Relaxed structures from a DFT study of the gas-phase abstraction MoH2Cp2 + Cl → MoHCp2 + HCl

They can include metastable forms and fragments. Learned potentials proposed many of the starting structures.

The products' complex (10 C, 1 Cl, 12 H and 1 Mo atoms, doublet), relaxed in ωB97X-D3(BJ):
24
pbc="F F F"
Mo 0.009 0.243 -0.013
C 0.412 -0.581 2.012
H -0.287 -1.249 2.514
C 1.521 -0.985 1.2
H 1.808 -2.005 0.95
C 2.203 0.195 0.796
H 3.085 0.226 0.158
C 1.539 1.324 1.345
H 1.827 2.364 1.2
C 0.421 0.855 2.101
H -0.262 1.47 2.686
C -1.408 -1.005 -1.316
H -1.196 -2.025 -1.631
C -1.12 0.173 -2.06
H -0.622 0.201 -3.028
C -1.572 1.303 -1.328
H -1.479 2.342 -1.642
C -2.148 0.838 -0.106
H -2.628 1.455 0.652
C -2.047 -0.597 -0.101
H -2.433 -1.262 0.67
H 1.365 -1.312 -1.581
H 1.103 0.376 -1.287
Cl 1.907 -2.346 -2.192

The reactants' complex (10 C, 1 Cl, 12 H and 1 Mo atoms, doublet), relaxed in ωB97X-D3(BJ):
24
pbc="F F F"
Mo -0.244 0.05 0.102
C -1.119 -2.049 0.542
H -1.91 -2.191 1.274
C 0.271 -2.137 0.811
H 0.712 -2.303 1.789
C 0.965 -1.84 -0.391
H 2.047 -1.81 -0.509
C 0.002 -1.621 -1.428
H 0.215 -1.401 -2.473
C -1.287 -1.768 -0.853
H -2.235 -1.697 -1.382
C 1.656 1.29 -0.25
H 2.626 0.816 -0.39
C 1.128 1.748 0.985
H 1.579 1.63 1.966
C -0.165 2.275 0.735
H -0.839 2.672 1.491
C -0.408 2.211 -0.675
H -1.288 2.59 -1.191
C 0.71 1.585 -1.284
H 0.831 1.386 -2.348
H -1.68 0.399 -0.613
H -1.587 0.304 1.042
Cl 0.02 -0.141 3.051
